Relaxed crystal structures

LiSCN (Pnma), relaxed in r2SCAN:
{"group": "Pnma", "cell": {"a": 12.436, "b": 3.668, "c": 5.292}, "sites": [["Li", "4c", 0.0929, 0.25, 0.0463], ["C", "4c", 0.3892, 0.25, 0.114], ["N", "4c", 0.4412, 0.25, 0.3008], ["S", "4c", 0.3154, 0.25, 0.862]]}
